Relaxed structures: In0.8125Ga0.1875As0.1875Sb0.8125/In0.25Al0.375Ga0.375Sb on In0.625Al0.375Sb(110)

Each layer is strained to the substrate's lattice, and an alloy is one quasirandom cell.

Bulk In0.8125Ga0.1875As0.1875Sb0.8125, strained in its (110) plane (In0.8125Ga0.1875As0.1875Sb0.8125), relaxed in r2SCAN+rVV10:
{"group": "Pm", "cell": {"a": 8.977, "b": 9.038, "c": 12.782, "beta": 90.0}, "sites": [["As", "1a", 0.3868, 0, 0.6179], ["As", "1a", 0.3874, 0, 0.121], ["As", "1b", 0.3767, 0.5, 0.1273], ["Ga", "1a", 0.6133, 0, 0.0067], ["Ga", "1a", 0.6135, 0, 0.504], ["Ga", "1b", 0.622, 0.5, 0.499], ["In", "1a", 0.1365, 0, 0.0055], ["In", "1a", 0.1376, 0, 0.5034], ["In", "1b", 0.126, 0.5, 0.4975], ["In", "1b", 0.1381, 0.5, 0.0036], ["In", "1b", 0.613, 0.5, 0.0042], ["In", "2c", 0.3814, 0.2372, 0.7414], ["In", "2c", 0.382, 0.2481, 0.2392], ["In", "2c", 0.8682, 0.2461, 0.2539], ["In", "2c", 0.8686, 0.2475, 0.7522], ["Sb", "1a", 0.8633, 0, 0.1204], ["Sb", "1a", 0.8651, 0, 0.6187], ["Sb", "1b", 0.3855, 0.5, 0.6215], ["Sb", "1b", 0.863, 0.5, 0.6214], ["Sb", "1b", 0.8744, 0.5, 0.1269], ["Sb", "2c", 0.1306, 0.2483, 0.8729], ["Sb", "2c", 0.1308, 0.2467, 0.3706], ["Sb", "2c", 0.6185, 0.2378, 0.8843], ["Sb", "2c", 0.6186, 0.2486, 0.3861]]}

Bulk In0.25Al0.375Ga0.375Sb, strained in its (110) plane (6 Al, 6 Ga, 4 In and 16 Sb atoms), relaxed in r2SCAN+rVV10:
32
Lattice="9.0382 0 0 0 12.782 0 0 0 8.6891" pbc="T T T"
Sb 2.354 4.827 1.008
Sb 6.688 4.74 1.094
Ga 4.541 6.4 1.081
In 9.019 6.391 1.079
Sb 2.356 11.141 1.091
Sb 6.685 11.112 1.075
Al 4.537 12.733 1.073
In 9.023 12.736 1.072
Sb 4.61 1.501 3.257
Sb 8.938 1.627 3.335
In 2.302 3.155 3.268
Ga 6.723 3.167 3.27
Sb 4.522 7.986 3.274
Sb 0 8.162 3.258
Ga 2.301 9.591 3.275
Ga 6.739 9.586 3.276
Sb 6.676 4.758 5.425
Ga 4.54 6.397 5.44
In 9.016 6.394 5.438
Sb 2.269 11.219 5.424
Sb 6.765 11.188 5.445
Al 4.534 12.736 5.443
Al 9.018 12.756 5.445
Sb 2.361 4.845 5.507
Sb 0.005 1.695 7.524
Sb 4.518 1.569 7.602
Al 2.31 3.174 7.59
Al 6.733 3.158 7.592
Sb 4.544 7.993 7.591
Sb 9.021 8.174 7.603
Al 2.302 9.585 7.585
Ga 6.738 9.581 7.587

A superlattice of the two layers (12 Al, 6 As, 18 Ga, 34 In and 58 Sb atoms), relaxed in r2SCAN:
128
Lattice="9.0382 0 0 0 12.782 0 0 0 35.3313" pbc="T T T"
Sb 6.805 4.663 1.044
Sb 2.231 4.663 1.079
In 4.519 6.315 1.106
Sb 2.25 11.126 1.096
Sb 6.788 11.128 1.103
In 4.518 0.026 1.238
In 0 0.056 1.224
In 9.036 6.393 1.244
As 4.519 1.603 3.372
In 2.241 3.039 3.388
In 6.795 3.042 3.367
Sb 4.519 7.89 3.443
In 2.142 9.436 3.362
In 6.895 9.434 3.363
As 9.037 1.518 3.472
As -0.001 7.843 3.477
In 4.519 0.013 5.481
Ga 9.036 0.048 5.484
Sb 2.245 4.899 5.528
Sb 6.792 4.895 5.52
Ga 9.037 6.409 5.509
Sb 2.148 11.256 5.508
Sb 6.888 11.256 5.507
Ga 4.519 6.34 5.579
Sb -0.001 1.499 7.728
Sb 4.519 7.903 7.741
Sb 4.519 1.576 7.829
In 2.227 3.203 7.766
In 6.81 3.204 7.767
Sb 9.037 7.878 7.75
In 2.239 9.58 7.77
In 6.798 9.58 7.767
Sb 2.233 4.701 10.124
Sb 6.805 4.697 10.133
In 4.52 6.33 10.113
Sb 2.246 11.114 10.133
Sb 6.791 11.115 10.127
In 0 0.023 10.171
In 4.519 0.006 10.2
In 9.037 6.392 10.175
As 4.519 1.588 12.339
As 0.001 1.505 12.411
In 2.245 3.017 12.377
In 6.794 3.019 12.397
As 9.037 7.859 12.398
In 2.144 9.444 12.399
In 6.895 9.446 12.393
Sb 4.521 7.908 12.457
Ga 0.002 6.399 14.416
In 4.516 0.018 14.46
Ga 0.004 0.074 14.451
Sb 2.247 4.876 14.512
Sb 6.793 4.875 14.544
Sb 2.149 11.262 14.546
Sb 6.89 11.275 14.529
Ga 4.519 6.315 14.568
Sb 9.037 7.908 16.614
Sb 0.001 1.562 16.676
Sb 4.52 1.533 16.848
In 2.269 3.235 16.8
In 6.773 3.232 16.841
Sb 4.529 7.835 16.773
In 2.275 9.561 16.803
In 6.769 9.558 16.764
In 9.019 6.428 19.008
In 9.018 12.746 19.011
Al 4.541 12.759 19.032
Sb 2.355 4.906 19.06
Ga 4.542 6.445 19.07
Sb 6.684 11.147 19.094
Sb 2.355 11.189 19.12
Sb 6.688 4.823 19.173
Sb 4.611 1.53 21.223
Sb 4.522 8.045 21.249
Sb 0 8.226 21.18
Sb 8.936 1.661 21.273
In 2.303 3.175 21.264
Ga 6.719 3.195 21.287
Ga 2.305 9.64 21.283
Ga 6.735 9.634 21.284
Al 9.019 0.02 23.403
Sb 6.679 4.801 23.421
Ga 4.539 6.436 23.405
In 9.02 6.439 23.367
Sb 6.768 11.237 23.438
Sb 2.266 11.268 23.42
Al 4.533 12.775 23.418
Sb 2.36 4.882 23.49
Sb 0.005 1.733 25.492
Sb 4.518 1.612 25.574
Al 2.307 3.213 25.572
Al 6.736 3.196 25.574
Sb 4.54 8.035 25.554
Sb 9.023 8.201 25.564
Al 2.297 9.625 25.563
Ga 6.741 9.616 25.564
Sb 2.353 4.858 27.68
Ga 4.54 6.433 27.726
Sb 6.688 11.152 27.736
Al 4.537 12.771 27.731
In 9.025 12.778 27.738
Sb 6.688 4.779 27.751
In 9.021 6.429 27.75
Sb 2.355 11.181 27.75
Sb 4.609 1.533 29.922
In 2.303 3.193 29.948
Ga 6.72 3.205 29.923
Sb 4.522 8.018 29.912
Sb 0.002 8.195 29.947
Ga 2.305 9.622 29.923
Ga 6.738 9.615 29.926
Sb 8.938 1.667 30.012
Sb 6.68 4.808 32.063
Ga 4.544 6.455 32.092
Sb 6.77 11.215 32.087
Sb 2.265 11.253 32.059
Al 4.536 12.762 32.109
Al 9.017 12.767 32.104
Sb 2.361 4.897 32.183
In 9.017 6.439 32.152
Sb 4.518 1.646 34.221
Sb 0.002 1.672 34.202
Al 2.272 3.173 34.215
Al 6.768 3.164 34.178
Sb 4.534 8.097 34.207
Al 2.271 9.638 34.214
Ga 6.765 9.638 34.24
Sb 9.025 8.178 34.369
